Relaxed structures: P-4m2 AlInP2(100) [zincblende (110)] on P-4m2 InGaP2(100) [zincblende (110)]

1 cell of AlInP2(100) on 1 of InGaP2(100), with [010] along [010]; the film is strained by +0.4% and −0.4% in the plane and +0.0% along its normal. The learned potential PET-MAD placed the film on the substrate, for up to three pairs of terminations. DFT then relaxed up to 6 Å on each side of the interface, with the rest of the substrate held and the rest of the film rigid, and the same atoms of each slab alone.

The interface (5 Al, 6 Ga, 11 In and 22 P atoms), relaxed in r2SCAN+rVV10:
44
Lattice="3.9847 0 0 0 5.7092 0 0 0 56" pbc="T T F"
P 1.987 3.951 6.972
In 3.978 5.305 7.539
P 0.001 1.534 9.112
Ga 1.994 2.845 9.082
P 1.992 4.134 11.112
In 0.001 5.697 11.144
P 0 1.548 13.113
Ga 1.992 2.855 13.113
In 0 0 15.105
P 1.992 4.161 15.105
P 0 1.548 17.098
Ga 1.992 2.855 17.098
In 0 0 19.09
P 1.992 4.161 19.09
P 0 1.548 21.082
Ga 1.992 2.855 21.082
In 0 0 23.074
P 1.992 4.161 23.074
Ga 1.993 2.849 25.048
P 0 1.542 25.079
P 1.988 4.16 27.016
In 3.982 0.01 27.098
Ga 1.99 2.877 28.994
P 3.983 1.545 29.13
P 1.988 4.405 30.809
Al 3.981 0.022 30.938
In 1.989 2.865 32.845
P 3.98 1.295 32.932
P 1.986 4.398 34.873
Al 3.98 5.697 34.906
P 3.979 1.287 36.887
In 1.984 2.853 36.886
P 1.987 4.406 38.887
Al 3.978 5.705 38.886
P 3.979 1.287 40.887
In 1.984 2.853 40.887
P 1.987 4.406 42.887
Al 3.978 5.705 42.887
P 3.983 1.258 44.901
In 1.99 2.831 44.851
P 1.994 4.378 46.892
Al 0.002 5.677 46.941
In 1.988 2.425 48.445
P 3.983 1.09 49.028

The strained slab of P-4m2 AlInP2(100) [zincblende (110)] alone (5 Al, 5 In and 10 P atoms), relaxed in r2SCAN+rVV10:
20
Lattice="3.9847 0 0 0 5.7092 0 0 0 32" pbc="T T F"
P 1.984 4.299 6.811
Al 3.977 5.33 7.487
In 1.988 2.868 8.932
P 3.979 1.314 9.102
P 1.987 4.375 11.018
Al 3.98 5.685 11.076
P 3.979 1.287 13.049
In 1.984 2.853 13.048
P 1.987 4.406 15.049
Al 3.978 5.705 15.048
P 3.979 1.287 17.049
In 1.984 2.853 17.048
P 1.987 4.406 19.049
Al 3.978 5.705 19.048
In 1.99 2.831 21.012
P 3.983 1.258 21.063
P 1.994 4.378 23.053
Al 0.002 5.677 23.102
In 1.988 2.425 24.607
P 3.983 1.09 25.189

The interface (5 Al, 6 Ga, 11 In and 22 P atoms), relaxed in r2SCAN+rVV10:
44
Lattice="3.9847 0 0 0 5.7092 0 0 0 56" pbc="T T F"
P 3.98 1.449 6.856
Ga 1.989 2.497 7.551
In 0.002 0.016 8.993
P 1.992 4.179 9.168
P 0.002 1.523 11.077
Ga 1.995 2.837 11.142
In 0 0 13.1
P 1.992 4.161 13.1
P 0 1.548 15.093
Ga 1.992 2.855 15.093
In 0 0 17.085
P 1.992 4.161 17.085
P 0 1.548 19.077
Ga 1.992 2.855 19.077
In 0 0 21.07
P 1.992 4.161 21.07
P 0 1.548 23.062
Ga 1.992 2.855 23.062
P 1.987 4.156 25.05
In 3.981 5.706 25.05
P 3.976 1.546 27.039
Ga 1.984 2.85 27.034
P 1.98 4.145 29.029
In 3.974 5.699 29.023
P 3.97 1.544 31.018
Al 1.977 2.84 31.017
P 1.979 4.139 33.012
In 3.972 5.699 33.014
P 3.966 1.545 35.009
Al 1.974 2.84 35.007
P 1.97 4.133 37.003
In 3.961 5.699 37.002
P 3.963 1.543 39.003
Al 1.97 2.842 39.002
P 1.97 4.133 41.003
In 3.961 5.699 41.002
P 3.963 1.543 43.003
Al 1.97 2.842 43.002
P 1.974 4.105 45.017
In 3.966 5.677 44.967
P 3.97 1.514 47.008
Al 1.978 2.814 47.057
In 3.965 5.271 48.561
P 1.975 3.936 49.144

The interface (5 Al, 6 Ga, 11 In and 22 P atoms), relaxed in r2SCAN+rVV10:
44
Lattice="3.9847 0 0 0 5.7092 0 0 0 56" pbc="T T F"
P 1.987 3.951 6.864
In 3.978 5.305 7.431
P 0.001 1.534 9.004
Ga 1.994 2.845 8.974
P 1.992 4.134 11.004
In 0.001 5.697 11.036
P 0 1.548 13.005
Ga 1.992 2.855 13.005
In 0 0 14.997
P 1.992 4.161 14.997
P 0 1.548 16.99
Ga 1.992 2.855 16.99
In 0 0 18.982
P 1.992 4.161 18.982
P 0 1.548 20.974
Ga 1.992 2.855 20.974
In 0 0 22.966
P 1.992 4.161 22.966
P 3.984 1.553 24.954
Ga 1.992 2.855 24.954
In 0.001 0 26.941
P 1.992 4.161 26.939
P 0 1.552 28.93
Ga 1.993 2.856 28.925
P 1.991 4.151 30.92
In 0 5.705 30.914
P 3.981 1.547 32.914
Al 1.988 2.844 32.906
P 1.988 4.139 34.903
In 3.981 5.698 34.907
P 3.981 1.544 36.899
Al 1.988 2.843 36.898
P 1.988 4.134 38.899
In 3.978 5.7 38.899
P 3.981 1.544 40.899
Al 1.988 2.843 40.899
P 1.988 4.134 42.9
In 3.978 5.7 42.899
P 0 1.512 44.931
Al 1.991 2.822 44.87
P 1.996 4.158 46.846
In 0.005 5.708 47.014
Al 1.99 2.462 48.457
P 3.984 1.433 49.136

The strained slab of P-4m2 AlInP2(100) [zincblende (110)] alone (5 Al, 5 In and 10 P atoms), relaxed in r2SCAN+rVV10:
20
Lattice="3.9847 0 0 0 5.7092 0 0 0 32" pbc="T T F"
P 1.986 3.953 6.802
In 3.978 5.299 7.375
P 3.98 1.535 8.941
Al 1.988 2.846 8.892
P 1.988 4.118 10.943
In 3.981 5.687 10.971
P 3.981 1.544 12.953
Al 1.988 2.843 12.952
P 1.988 4.134 14.953
In 3.978 5.7 14.953
P 3.981 1.544 16.953
Al 1.988 2.843 16.953
P 1.988 4.134 18.953
In 3.978 5.7 18.953
Al 1.991 2.822 20.923
P 0 1.512 20.984
P 1.996 4.158 22.9
In 0.005 5.708 23.068
Al 1.99 2.462 24.511
P 3.984 1.433 25.189
